Relaxed structures: I41/amd Sn(101) on Pm-3m LaZn(110)

4 cells of Sn(101) on 4 of LaZn(110), with [1-3-1] along [1-12]; the film is strained by +4.1% and −2.3% in the plane and −0.5% along its normal. The learned potential PET-MAD placed the film on the substrate, for up to three pairs of terminations. DFT then relaxed up to 6 Å on each side of the interface, with the rest of the substrate held and the rest of the film rigid, and the same atoms of each slab alone.

The interface (La20Sn40Zn20), relaxed in r2SCAN+rVV10:
80
Lattice="7.4728 5.2841 0 -7.4728 5.2841 0 0 0 38.4" pbc="T T F"
La -3.737 5.269 6.844
La -0.001 5.269 6.844
La 3.735 5.269 6.844
La -0.001 10.553 6.844
Zn -1.864 2.626 6.976
Zn 1.872 2.626 6.976
Zn -1.864 7.91 6.976
Zn 1.872 7.91 6.976
Zn -5.599 5.289 9.353
Zn -1.863 5.289 9.353
Zn 1.873 5.289 9.353
Zn 5.61 5.289 9.353
La -3.735 2.642 9.526
La 0.002 2.642 9.526
La -3.735 7.926 9.526
La 0.002 7.926 9.526
La 0 0 12.079
Zn -1.868 2.642 12.079
Zn 1.868 2.642 12.079
La -3.736 5.284 12.079
La 0 5.284 12.079
La 3.736 5.284 12.079
Zn -1.868 7.926 12.079
Zn 1.868 7.926 12.079
La -0.011 2.587 14.518
La 0.011 7.905 14.551
Zn -5.6 5.249 14.674
Zn -1.864 5.193 14.662
La -3.725 7.873 14.825
La 3.702 7.861 14.859
Zn 1.625 5.246 15.264
Zn 5.832 5.267 15.312
Zn -1.549 2.282 17.065
Zn 1.476 3.107 17.108
Zn -1.485 8.383 17.143
Zn 1.449 7.56 17.162
La -0.681 5.29 17.634
La -6.802 5.33 17.665
La 3.693 5.306 17.688
Sn -3.74 6.975 18.097
La -3.737 3.727 19.127
Sn -0.725 2.373 19.66
Sn 1.305 6.708 19.827
Sn -1.76 9.095 19.807
Sn 1.96 3.492 19.963
Sn -1.444 5.427 20.848
Sn 4.248 6.346 20.87
Sn 1.021 9.598 20.88
Sn -3.743 3.805 22.523
Sn -2.026 7.821 22.5
Sn -0.009 1.235 22.608
Sn 1.806 5.139 22.623
Sn -0.824 4.004 23.449
Sn 0.877 7.941 23.427
Sn 4.83 5.294 23.526
Sn -4.56 6.589 23.473
Sn 2.259 3.665 25.363
Sn -1.477 6.307 25.363
Sn 4.127 7.628 25.363
Sn 0.391 10.27 25.363
Sn -0.426 2.529 26.188
Sn 5.178 3.85 26.188
Sn -4.163 5.171 26.188
Sn 1.442 6.492 26.188
Sn 2.749 2.148 28.169
Sn -0.987 4.79 28.169
Sn 4.617 6.111 28.169
Sn 0.881 8.754 28.169
Sn 0.069 1.028 28.976
Sn -3.667 3.67 28.976
Sn 1.937 4.991 28.976
Sn -1.799 7.633 28.976
Sn -0.579 3.371 30.878
Sn 5.026 4.692 30.878
Sn -4.315 6.013 30.878
Sn 1.29 7.334 30.878
Sn 2.358 3.482 31.595
Sn -1.378 6.124 31.595
Sn 4.227 7.445 31.595
Sn 0.49 10.087 31.595

The strained slab of I41/amd Sn(101) alone (Sn40), relaxed in r2SCAN+rVV10:
40
Lattice="7.4728 5.2841 0 -7.4728 5.2841 0 0 0 25.6" pbc="T T F"
Sn -0.512 2.729 7.118
Sn 5.115 4.013 7.074
Sn -4.232 5.42 7.24
Sn 1.377 6.741 7.201
Sn 2.43 2.863 7.79
Sn -1.259 5.46 7.772
Sn 4.343 6.723 7.796
Sn 0.57 9.467 7.772
Sn -0.035 1.155 9.699
Sn -3.763 3.72 9.7
Sn 1.839 5.103 9.727
Sn -1.908 7.737 9.676
Sn -4.588 6.639 10.444
Sn 0.991 7.99 10.445
Sn -0.869 4.04 10.453
Sn 4.751 5.334 10.475
Sn 2.29 3.614 12.438
Sn -1.446 6.256 12.438
Sn 4.158 7.577 12.438
Sn 0.422 10.22 12.438
Sn -0.396 2.478 13.264
Sn 5.209 3.799 13.264
Sn -4.132 5.12 13.264
Sn 1.472 6.441 13.264
Sn 2.78 2.098 15.244
Sn -0.956 4.739 15.244
Sn 4.648 6.061 15.244
Sn 0.912 8.703 15.244
Sn 0.1 0.977 16.051
Sn -3.636 3.619 16.051
Sn 1.968 4.94 16.051
Sn -1.768 7.582 16.051
Sn -0.548 3.32 17.953
Sn 5.057 4.641 17.953
Sn -4.284 5.962 17.953
Sn 1.32 7.283 17.953
Sn 2.389 3.431 18.67
Sn -1.347 6.073 18.67
Sn 4.257 7.394 18.67
Sn 0.521 10.036 18.67
